Relaxed structures from a DFT study of CH adsorbed on Si-terminated tetragonal WSi2(112)

They can include metastable forms and reference structures, such as a clean host or a free molecule. Learned potentials proposed many of the starting structures, and made any amorphous part.

A slab (CHSi60W24), relaxed in rev-vdW-DF2 with the first 48 atoms held:
86
Lattice="12.8777 0 0 -3.2607 9.6582 0 0 0 22.5" pbc="T T F"
Si 3.079 3.092 6
Si 9.518 3.092 6
Si -0.154 6.311 6
Si 6.285 6.311 6
Si 3.051 9.531 6
Si 9.49 9.531 6
Si 5.51 2.3 6.67
Si 11.949 2.3 6.67
Si 2.276 5.519 6.67
Si 8.715 5.519 6.67
Si -0.957 8.739 6.67
Si 5.482 8.739 6.67
W 1.479 1.485 7.322
W 7.918 1.485 7.322
W 4.685 4.705 7.322
W 11.124 4.705 7.322
W 1.451 7.924 7.322
W 7.89 7.924 7.322
Si 3.887 0.671 7.973
Si 10.326 0.671 7.973
Si 0.654 3.89 7.973
Si 7.093 3.89 7.973
Si 3.86 7.109 7.973
Si 10.299 7.109 7.973
Si 3.085 3.098 8.643
Si 9.524 3.098 8.643
Si -0.148 6.317 8.643
Si 6.29 6.317 8.643
Si 3.057 9.537 8.643
Si 9.496 9.537 8.643
W 5.493 2.283 9.294
W 11.932 2.283 9.294
W 2.26 5.503 9.294
W 8.699 5.503 9.294
W -0.973 8.722 9.294
W 5.465 8.722 9.294
Si 1.462 1.468 9.946
Si 7.901 1.468 9.946
Si 4.668 4.688 9.946
Si 11.107 4.688 9.946
Si 1.435 7.907 9.946
Si 7.874 7.907 9.946
Si 3.893 0.676 10.616
Si 10.332 0.676 10.616
Si 0.66 3.896 10.616
Si 7.099 3.896 10.616
Si 3.866 7.115 10.616
Si 10.304 7.115 10.616
W 3.073 3.087 11.266
W 9.532 3.096 11.328
W -0.161 6.309 11.276
W 6.277 6.311 11.267
W 3.049 9.534 11.274
W 9.493 9.525 11.287
Si 5.505 2.292 11.882
Si 11.94 2.288 11.939
Si 2.269 5.521 11.88
Si 8.704 5.523 11.888
Si -0.959 8.726 11.883
Si 5.476 8.729 11.873
Si 1.49 1.466 12.658
Si 11.137 4.726 12.701
Si 7.855 7.927 12.721
Si 7.87 1.467 12.752
Si 4.633 4.685 12.751
Si 1.426 7.903 12.764
W 3.912 0.704 13.185
W 10.355 0.681 13.199
W 0.693 3.916 13.177
W 7.094 3.936 13.179
W 3.885 7.134 13.178
W 10.321 7.146 13.186
Si 3.019 3.077 13.885
Si 9.367 3.197 13.9
Si -0.172 6.294 13.892
Si 6.229 6.332 13.873
Si 3.004 9.546 13.893
Si 9.479 9.531 13.917
Si 5.396 2.522 14.4
Si 2.277 5.606 14.392
Si 8.545 5.803 14.406
Si -0.91 8.782 14.392
Si 5.382 8.881 14.37
Si -0.669 2.224 14.489
C 10.416 2.143 14.956
H 10.066 1.88 15.959

A slab (CHSi60W24), relaxed in rev-vdW-DF2 with the first 48 atoms held:
86
Lattice="12.8777 0 0 -3.2607 9.6582 0 0 0 22.5" pbc="T T F"
Si 3.079 3.092 6
Si 9.518 3.092 6
Si -0.154 6.311 6
Si 6.285 6.311 6
Si 3.051 9.531 6
Si 9.49 9.531 6
Si 5.51 2.3 6.67
Si 11.949 2.3 6.67
Si 2.276 5.519 6.67
Si 8.715 5.519 6.67
Si -0.957 8.739 6.67
Si 5.482 8.739 6.67
W 1.479 1.485 7.322
W 7.918 1.485 7.322
W 4.685 4.705 7.322
W 11.124 4.705 7.322
W 1.451 7.924 7.322
W 7.89 7.924 7.322
Si 3.887 0.671 7.973
Si 10.326 0.671 7.973
Si 0.654 3.89 7.973
Si 7.093 3.89 7.973
Si 3.86 7.109 7.973
Si 10.299 7.109 7.973
Si 3.085 3.098 8.643
Si 9.524 3.098 8.643
Si -0.148 6.317 8.643
Si 6.29 6.317 8.643
Si 3.057 9.537 8.643
Si 9.496 9.537 8.643
W 5.493 2.283 9.294
W 11.932 2.283 9.294
W 2.26 5.503 9.294
W 8.699 5.503 9.294
W -0.973 8.722 9.294
W 5.465 8.722 9.294
Si 1.462 1.468 9.946
Si 7.901 1.468 9.946
Si 4.668 4.688 9.946
Si 11.107 4.688 9.946
Si 1.435 7.907 9.946
Si 7.874 7.907 9.946
Si 3.893 0.676 10.616
Si 10.332 0.676 10.616
Si 0.66 3.896 10.616
Si 7.099 3.896 10.616
Si 3.866 7.115 10.616
Si 10.304 7.115 10.616
W 3.083 3.092 11.278
W 9.516 3.092 11.259
W -0.163 6.302 11.265
W 6.278 6.308 11.272
W 3.051 9.53 11.336
W 9.483 9.526 11.265
Si 5.482 2.306 11.902
Si 11.959 2.304 11.878
Si 2.276 5.507 11.88
Si 8.722 5.525 11.875
Si 5.497 8.702 11.902
Si -0.985 8.755 11.875
Si 7.963 1.527 12.538
Si 1.384 7.832 12.607
Si 1.441 1.456 12.808
Si 4.691 4.658 12.766
Si 11.091 4.689 12.8
Si 7.845 7.913 12.828
W 3.925 0.702 13.197
W 10.35 0.72 13.174
W 0.685 3.921 13.175
W 7.14 3.915 13.176
W 10.324 7.141 13.169
W 3.889 7.153 13.2
Si 3.084 3.008 13.914
Si 9.501 3.106 13.883
Si -0.154 6.252 13.904
Si 6.229 6.305 13.912
Si 9.478 9.515 13.882
Si 2.677 9.156 14.066
Si 6.059 2.053 14.442
Si 11.942 2.402 14.37
Si 2.589 5.343 14.365
Si 8.642 5.697 14.359
Si -0.74 8.615 14.358
Si 5.219 9.298 14.436
C 6.949 0.523 15.262
H 6.723 0.296 16.314
